Relaxed point defects in TiMoIr6 (Fm-3m)

Each is one defect in a periodic cell, named by the atoms that it adds and removes. Nearby atoms may have rearranged, and its site needn't be the most stable one. Unless it was free, the lattice is the bulk crystal's, which may come from another functional.

One Ti vacancy (Ir36Mo6Ti5), relaxed in r2SCAN:
47
Lattice="7.7123 -3.8561 3.8561 7.7123 3.8561 -3.8561 -3.8561 3.8561 7.7123" pbc="T T T"
Ir 3.856 1.928 -1.928
Ir 7.713 1.935 -1.935
Ir 5.791 3.855 -1.933
Mo 3.828 0.004 -0.004
Ti 7.712 0 0
Mo 11.597 -0.004 0.004
Ir 5.786 1.926 0.002
Ir 9.637 1.924 0.001
Ti 3.856 3.858 0.002
Mo 7.715 3.854 -0.02
Ir 3.856 -1.928 1.928
Ir 7.711 -1.935 1.935
Ir 1.921 -0.004 1.918
Ir 5.787 0.001 1.924
Ir 9.638 0.002 1.926
Ir 0 1.921 1.921
Ir 3.857 1.924 1.928
Ir 7.712 1.935 1.935
Ir 11.568 1.928 1.924
Ir 1.928 3.856 1.928
Ir 5.785 3.857 1.931
Ir 3.856 5.791 1.935
Ti 3.856 -0.025 3.831
Ir 5.791 -1.938 3.852
Ir 9.634 -1.933 3.855
Mo 7.71 -0.02 3.854
Ir -1.928 1.928 3.856
Ir 1.929 1.925 3.855
Ir 5.784 1.928 3.856
Ir 9.64 1.931 3.857
Ti 0 3.854 3.854
Mo 3.859 3.876 3.858
Ti 7.712 3.881 3.881
Ir 1.934 5.789 3.857
Ir 5.777 5.794 3.86
Ir 1.928 0 5.784
Ir 5.784 -0.001 5.781
Ir 0.001 1.929 5.788
Ir 3.856 1.921 5.777
Ir 7.711 1.932 5.785
Ir 1.93 3.854 5.786
Ir 5.781 3.855 5.788
Ir 9.648 3.86 5.794
Mo 3.853 0.002 7.732
Ir 1.931 1.932 7.712
Ir 5.782 1.93 7.71
Ir 5.778 0.001 9.646
